Relaxed crystal structures

Cu2SnS3 (Cc), relaxed in B3LYP:
{"group": "Cc", "cell": {"a": 6.803, "b": 11.802, "c": 6.816, "beta": 109.38}, "sites": [["Cu", "4a", 0, 0.083, 0], ["Cu", "4a", 0.0185, 0.2446, 0.4985], ["Sn", "4a", 0.0281, 0.4088, 0.0177], ["S", "4a", 0.3834, 0.086, 0.126], ["S", "4a", 0.385, 0.2549, 0.6332], ["S", "4a", 0.4036, 0.4158, 0.1331]]}

Cu8Sn3MoS12 (P1), relaxed in B3LYP:
{"group": "P1", "cell": {"a": 6.747, "b": 6.772, "c": 13.016, "alpha": 85.01, "beta": 80.09, "gamma": 60.01}, "sites": [["Cu", "1a", 0.9232, 0.1661, 0.0057], ["Cu", "1a", 0.8458, 0.8316, 0.2567], ["Cu", "1a", 0.4943, 0.4881, 0.2584], ["Cu", "1a", 0.236, 0.5082, 0.0062], ["Cu", "1a", 0.4324, 0.1594, 0.5049], ["Cu", "1a", 0.3385, 0.8291, 0.7548], ["Cu", "1a", 0.9989, 0.492, 0.7534], ["Cu", "1a", 0.737, 0.5082, 0.5044], ["Mo", "1a", 0.0872, 0.8139, 0.4991], ["Sn", "1a", 0.1503, 0.1774, 0.2492], ["Sn", "1a", 0.582, 0.8159, 0.9962], ["Sn", "1a", 0.6547, 0.1756, 0.7449], ["S", "1a", 0.1069, 0.1501, 0.4446], ["S", "1a", 0.528, 0.8233, 0.1922], ["S", "1a", 0.1875, 0.5052, 0.1884], ["S", "1a", 0.4317, 0.4989, 0.4407], ["S", "1a", 0.782, 0.8228, 0.4405], ["S", "1a", 0.837, 0.1676, 0.189], ["S", "1a", 0.6026, 0.1709, 0.9414], ["S", "1a", 0.0298, 0.823, 0.6847], ["S", "1a", 0.6866, 0.5073, 0.687], ["S", "1a", 0.947, 0.4879, 0.9365], ["S", "1a", 0.2545, 0.8309, 0.9382], ["S", "1a", 0.3403, 0.163, 0.6876]]}

Cu8TiSn3S12 (P1), relaxed in B3LYP:
{"group": "P1", "cell": {"a": 6.748, "b": 6.778, "c": 12.993, "alpha": 84.94, "beta": 79.88, "gamma": 60.04}, "sites": [["Cu", "1a", 0.9232, 0.1661, 0.0057], ["Cu", "1a", 0.8437, 0.8333, 0.2575], ["Cu", "1a", 0.4897, 0.4925, 0.2595], ["Cu", "1a", 0.2365, 0.5073, 0.0062], ["Cu", "1a", 0.427, 0.1638, 0.5041], ["Cu", "1a", 0.3396, 0.8304, 0.7545], ["Cu", "1a", 0.997, 0.4908, 0.7542], ["Cu", "1a", 0.7357, 0.5114, 0.5042], ["Ti", "1a", 0.0822, 0.8214, 0.4991], ["Sn", "1a", 0.1472, 0.1793, 0.2487], ["Sn", "1a", 0.5816, 0.8162, 0.9966], ["Sn", "1a", 0.6527, 0.177, 0.744], ["S", "1a", 0.103, 0.1578, 0.4435], ["S", "1a", 0.5258, 0.8258, 0.1936], ["S", "1a", 0.1848, 0.5072, 0.1895], ["S", "1a", 0.4205, 0.5109, 0.4442], ["S", "1a", 0.7803, 0.83, 0.443], ["S", "1a", 0.8327, 0.1702, 0.1901], ["S", "1a", 0.6032, 0.1709, 0.941], ["S", "1a", 0.0278, 0.8257, 0.6849], ["S", "1a", 0.686, 0.5086, 0.6877], ["S", "1a", 0.947, 0.488, 0.9375], ["S", "1a", 0.2545, 0.8305, 0.9389], ["S", "1a", 0.3374, 0.1652, 0.6879]]}

Cu8TiSn3S12 (P1), relaxed in HSE06:
{"group": "P1", "cell": {"a": 6.628, "b": 6.658, "c": 12.757, "alpha": 85.02, "beta": 79.99, "gamma": 60.02}, "sites": [["Cu", "1a", 0.9232, 0.1661, 0.0057], ["Cu", "1a", 0.8425, 0.8349, 0.2577], ["Cu", "1a", 0.4899, 0.4998, 0.2597], ["Cu", "1a", 0.2439, 0.5009, 0.0053], ["Cu", "1a", 0.4291, 0.1619, 0.5031], ["Cu", "1a", 0.3391, 0.8301, 0.7545], ["Cu", "1a", 0.9987, 0.4972, 0.7529], ["Cu", "1a", 0.7442, 0.503, 0.5027], ["Ti", "1a", 0.0846, 0.8197, 0.4985], ["Sn", "1a", 0.1478, 0.1819, 0.2478], ["Sn", "1a", 0.5841, 0.8149, 0.9961], ["Sn", "1a", 0.6535, 0.1781, 0.7436], ["S", "1a", 0.1064, 0.159, 0.4436], ["S", "1a", 0.5288, 0.8262, 0.1941], ["S", "1a", 0.1868, 0.5106, 0.1886], ["S", "1a", 0.4269, 0.5056, 0.444], ["S", "1a", 0.7794, 0.8273, 0.4425], ["S", "1a", 0.831, 0.1726, 0.1898], ["S", "1a", 0.6058, 0.1713, 0.9415], ["S", "1a", 0.0311, 0.8246, 0.686], ["S", "1a", 0.6883, 0.5103, 0.6869], ["S", "1a", 0.9516, 0.4854, 0.9367], ["S", "1a", 0.2547, 0.8296, 0.9388], ["S", "1a", 0.337, 0.1651, 0.6875]]}

Cu8Sn3GeS12 (P1), relaxed in B3LYP:
{"group": "P1", "cell": {"a": 6.75, "b": 6.768, "c": 12.975, "alpha": 84.9, "beta": 79.76, "gamma": 60.06}, "sites": [["Cu", "1a", 0.9232, 0.1661, 0.0057], ["Cu", "1a", 0.8441, 0.832, 0.2577], ["Cu", "1a", 0.4882, 0.4929, 0.26], ["Cu", "1a", 0.2363, 0.5057, 0.0069], ["Cu", "1a", 0.4266, 0.1691, 0.5052], ["Cu", "1a", 0.339, 0.831, 0.7538], ["Cu", "1a", 0.998, 0.4929, 0.7532], ["Cu", "1a", 0.7306, 0.5188, 0.506], ["Ge", "1a", 0.0801, 0.8211, 0.4966], ["Sn", "1a", 0.1463, 0.1759, 0.2493], ["Sn", "1a", 0.581, 0.8157, 0.9964], ["Sn", "1a", 0.6529, 0.1782, 0.7431], ["S", "1a", 0.1003, 0.1548, 0.4467], ["S", "1a", 0.5256, 0.8245, 0.1937], ["S", "1a", 0.1841, 0.5048, 0.1905], ["S", "1a", 0.4217, 0.5133, 0.4438], ["S", "1a", 0.7752, 0.8342, 0.4433], ["S", "1a", 0.8312, 0.1701, 0.1903], ["S", "1a", 0.6049, 0.1694, 0.9406], ["S", "1a", 0.0306, 0.825, 0.6807], ["S", "1a", 0.6866, 0.5097, 0.6885], ["S", "1a", 0.9472, 0.4885, 0.9369], ["S", "1a", 0.254, 0.8296, 0.9388], ["S", "1a", 0.3373, 0.1659, 0.6886]]}

Cu8Sn3GeS12 (P1), relaxed in HSE06:
{"group": "P1", "cell": {"a": 6.628, "b": 6.643, "c": 12.734, "alpha": 84.93, "beta": 79.84, "gamma": 60.06}, "sites": [["Cu", "1a", 0.9232, 0.1661, 0.0057], ["Cu", "1a", 0.8421, 0.8322, 0.258], ["Cu", "1a", 0.4876, 0.4988, 0.2598], ["Cu", "1a", 0.2437, 0.4982, 0.006], ["Cu", "1a", 0.4241, 0.1687, 0.5041], ["Cu", "1a", 0.3369, 0.8309, 0.7538], ["Cu", "1a", 0.9982, 0.4999, 0.7519], ["Cu", "1a", 0.7409, 0.5083, 0.5039], ["Ge", "1a", 0.0813, 0.8204, 0.4961], ["Sn", "1a", 0.1462, 0.1768, 0.2485], ["Sn", "1a", 0.5827, 0.8139, 0.9956], ["Sn", "1a", 0.6526, 0.1796, 0.7424], ["S", "1a", 0.1016, 0.1559, 0.447], ["S", "1a", 0.5281, 0.824, 0.194], ["S", "1a", 0.1849, 0.5071, 0.1898], ["S", "1a", 0.4249, 0.511, 0.4436], ["S", "1a", 0.7744, 0.8333, 0.4432], ["S", "1a", 0.8285, 0.1713, 0.1899], ["S", "1a", 0.6072, 0.1692, 0.9407], ["S", "1a", 0.0327, 0.8249, 0.6809], ["S", "1a", 0.6876, 0.5122, 0.6876], ["S", "1a", 0.9513, 0.4858, 0.9358], ["S", "1a", 0.2532, 0.8282, 0.9385], ["S", "1a", 0.3354, 0.1664, 0.6881]]}

Cu8Sn3TaS12 (P1), relaxed in B3LYP:
{"group": "P1", "cell": {"a": 6.769, "b": 6.791, "c": 13.071, "alpha": 85.28, "beta": 80.31, "gamma": 60.11}, "sites": [["Cu", "1a", 0.9232, 0.1661, 0.0057], ["Cu", "1a", 0.8446, 0.8361, 0.2514], ["Cu", "1a", 0.4949, 0.4962, 0.2541], ["Cu", "1a", 0.2347, 0.5103, 0.0055], ["Cu", "1a", 0.4329, 0.156, 0.5076], ["Cu", "1a", 0.3451, 0.8296, 0.7552], ["Cu", "1a", 0.9974, 0.484, 0.7562], ["Cu", "1a", 0.7388, 0.5075, 0.5076], ["Ta", "1a", 0.0908, 0.8109, 0.498], ["Sn", "1a", 0.1489, 0.1847, 0.2482], ["Sn", "1a", 0.5809, 0.8165, 0.9962], ["Sn", "1a", 0.6552, 0.1758, 0.7471], ["S", "1a", 0.111, 0.1446, 0.4469], ["S", "1a", 0.5274, 0.8272, 0.1912], ["S", "1a", 0.1866, 0.5129, 0.1871], ["S", "1a", 0.4396, 0.4961, 0.4403], ["S", "1a", 0.7798, 0.8227, 0.4402], ["S", "1a", 0.8352, 0.1717, 0.1886], ["S", "1a", 0.6002, 0.1722, 0.9435], ["S", "1a", 0.026, 0.8177, 0.6835], ["S", "1a", 0.6866, 0.5074, 0.6883], ["S", "1a", 0.9456, 0.4883, 0.9376], ["S", "1a", 0.254, 0.8317, 0.9376], ["S", "1a", 0.3399, 0.1641, 0.6885]]}

Cu8Sn3AsS12 (P1), relaxed in B3LYP:
{"group": "P1", "cell": {"a": 6.758, "b": 6.858, "c": 13.001, "alpha": 86.79, "beta": 80.94, "gamma": 59.33}, "sites": [["Cu", "1a", 0.9232, 0.1661, 0.0057], ["Cu", "1a", 0.8536, 0.8494, 0.2587], ["Cu", "1a", 0.4872, 0.5077, 0.2571], ["Cu", "1a", 0.2387, 0.511, -0.0026], ["Cu", "1a", 0.4325, 0.164, 0.4972], ["Cu", "1a", 0.3365, 0.8146, 0.7485], ["Cu", "1a", 0.9963, 0.4673, 0.7523], ["Cu", "1a", 0.7379, 0.5049, 0.4968], ["As", "1a", 0.0796, 0.8238, 0.4987], ["Sn", "1a", 0.1496, 0.207, 0.2437], ["Sn", "1a", 0.5811, 0.8166, 0.9944], ["Sn", "1a", 0.6564, 0.1555, 0.7419], ["S", "1a", 0.1085, 0.2097, 0.4321], ["S", "1a", 0.5253, 0.8406, 0.1902], ["S", "1a", 0.1874, 0.5257, 0.1793], ["S", "1a", 0.4236, 0.5032, 0.4404], ["S", "1a", 0.7787, 0.8206, 0.4404], ["S", "1a", 0.836, 0.1816, 0.1891], ["S", "1a", 0.6038, 0.1646, 0.9382], ["S", "1a", 0.0284, 0.788, 0.6907], ["S", "1a", 0.6874, 0.4819, 0.6841], ["S", "1a", 0.9466, 0.4802, 0.9356], ["S", "1a", 0.2552, 0.8301, 0.9335], ["S", "1a", 0.343, 0.1422, 0.6823]]}

Cu8HfSn3S12 (P1), relaxed in B3LYP:
{"group": "P1", "cell": {"a": 6.785, "b": 6.81, "c": 13.091, "alpha": 85.05, "beta": 80.11, "gamma": 59.99}, "sites": [["Cu", "1a", 0.9232, 0.1661, 0.0057], ["Cu", "1a", 0.8438, 0.8353, 0.2562], ["Cu", "1a", 0.4921, 0.4923, 0.2564], ["Cu", "1a", 0.2331, 0.5111, 0.006], ["Cu", "1a", 0.4273, 0.1627, 0.5059], ["Cu", "1a", 0.3415, 0.8322, 0.7563], ["Cu", "1a", 0.9923, 0.4847, 0.7573], ["Cu", "1a", 0.7321, 0.5105, 0.5061], ["Hf", "1a", 0.081, 0.8219, 0.5006], ["Sn", "1a", 0.1479, 0.1832, 0.2452], ["Sn", "1a", 0.5797, 0.8172, 0.997], ["Sn", "1a", 0.6445, 0.1819, 0.7479], ["S", "1a", 0.1033, 0.1673, 0.4394], ["S", "1a", 0.5247, 0.8282, 0.1921], ["S", "1a", 0.1846, 0.5105, 0.1878], ["S", "1a", 0.4348, 0.4954, 0.44], ["S", "1a", 0.7665, 0.8279, 0.4398], ["S", "1a", 0.8351, 0.1701, 0.1885], ["S", "1a", 0.5995, 0.1726, 0.9427], ["S", "1a", 0.0192, 0.829, 0.6934], ["S", "1a", 0.6827, 0.5083, 0.6886], ["S", "1a", 0.9438, 0.4892, 0.9388], ["S", "1a", 0.2541, 0.8317, 0.939], ["S", "1a", 0.3348, 0.1666, 0.6888]]}

Cu8InSn3S12 (P1), relaxed in B3LYP:
{"group": "P1", "cell": {"a": 6.805, "b": 6.798, "c": 13.011, "alpha": 85.04, "beta": 80.05, "gamma": 60}, "sites": [["Cu", "1a", 0.9232, 0.1661, 0.0057], ["Cu", "1a", 0.8395, 0.8353, 0.2584], ["Cu", "1a", 0.4949, 0.4864, 0.2575], ["Cu", "1a", 0.2297, 0.5136, 0.0059], ["Cu", "1a", 0.4238, 0.1657, 0.5027], ["Cu", "1a", 0.3358, 0.836, 0.7535], ["Cu", "1a", 0.9922, 0.4933, 0.7546], ["Cu", "1a", 0.7324, 0.5102, 0.5029], ["In", "1a", 0.08, 0.8142, 0.4955], ["Sn", "1a", 0.1464, 0.185, 0.2502], ["Sn", "1a", 0.5777, 0.8205, 0.9973], ["Sn", "1a", 0.6518, 0.1788, 0.7451], ["S", "1a", 0.0996, 0.1786, 0.4429], ["S", "1a", 0.5222, 0.8279, 0.1929], ["S", "1a", 0.1837, 0.5128, 0.1883], ["S", "1a", 0.4517, 0.4812, 0.4379], ["S", "1a", 0.7468, 0.832, 0.4381], ["S", "1a", 0.8393, 0.1666, 0.1884], ["S", "1a", 0.5974, 0.1758, 0.9427], ["S", "1a", 0.0211, 0.828, 0.6958], ["S", "1a", 0.6821, 0.5126, 0.6877], ["S", "1a", 0.9419, 0.4901, 0.9389], ["S", "1a", 0.2543, 0.8332, 0.9379], ["S", "1a", 0.3354, 0.1703, 0.688]]}
